Relaxed structures: Fm-3m NaBr(100) on P-4m2 CdZnTe2(001) [zincblende (100)]

5 cells of NaBr(100) on 4 of CdZnTe2(001), with [031] along [010]; the film is strained by −4.9% and −4.9% in the plane and +1.9% along its normal. The learned potential PET-MAD placed the film on the substrate, for up to three pairs of terminations. DFT then relaxed up to 6 Å on each side of the interface, with the rest of the substrate held and the rest of the film rigid, and the same atoms of each slab alone.

The strained slab of Fm-3m NaBr(100) alone (35 Br and 35 Na atoms), relaxed in r2SCAN+rVV10:
70
Lattice="0 8.861 0 -8.861 0 0 0 0 32" pbc="T T F"
Br -2.664 0.881 6.915
Br -7.982 2.655 6.916
Br -4.435 4.425 6.913
Br -0.895 6.198 6.912
Br -6.208 7.972 6.912
Na -5.322 1.772 7.093
Na -1.781 3.54 7.089
Na -7.092 5.316 7.089
Na -3.553 7.086 7.095
Na -0.005 8.857 7.093
Na -2.668 0.884 9.96
Br -5.328 1.767 10.019
Na -7.987 2.656 9.964
Br -1.784 3.541 10.02
Na -4.441 4.429 9.966
Br -7.1 5.312 10.013
Na -0.896 6.2 9.959
Br -3.555 7.086 10.022
Na -6.217 7.972 9.981
Br -0.012 8.857 10.018
Br -2.673 0.885 12.998
Na -5.332 1.771 12.998
Br -7.99 2.657 12.998
Na -1.787 3.543 12.998
Br -4.445 4.429 12.998
Na -7.104 5.316 12.998
Br -0.901 6.202 12.998
Na -3.559 7.088 12.998
Br -6.218 7.974 12.998
Na -0.015 8.86 12.998
Na -2.673 0.885 15.998
Br -5.332 1.771 15.998
Na -7.99 2.657 15.998
Br -1.787 3.543 15.998
Na -4.445 4.429 15.998
Br -7.104 5.316 15.998
Na -0.901 6.202 15.998
Br -3.559 7.088 15.998
Na -6.218 7.974 15.998
Br -0.015 8.86 15.998
Br -2.673 0.885 18.998
Na -5.332 1.771 18.998
Br -7.99 2.657 18.998
Na -1.787 3.543 18.998
Br -4.445 4.429 18.998
Na -7.104 5.316 18.998
Br -0.901 6.202 18.998
Na -3.559 7.088 18.998
Br -6.218 7.974 18.998
Na -0.015 8.86 18.998
Na -2.664 0.886 22.021
Br -5.323 1.771 21.978
Na -7.98 2.658 22.021
Br -1.778 3.543 21.978
Na -4.436 4.431 22.021
Br -7.095 5.315 21.978
Na -0.891 6.203 22.021
Br -3.551 7.088 21.978
Na -6.208 7.975 22.021
Br -0.006 8.86 21.978
Na -5.323 1.77 24.919
Na -1.778 3.542 24.919
Na -7.095 5.314 24.919
Na -3.551 7.087 24.919
Na -0.006 8.859 24.919
Br -2.665 0.883 25.088
Br -7.981 2.655 25.088
Br -4.437 4.427 25.088
Br -0.893 6.199 25.088
Br -6.209 7.971 25.088
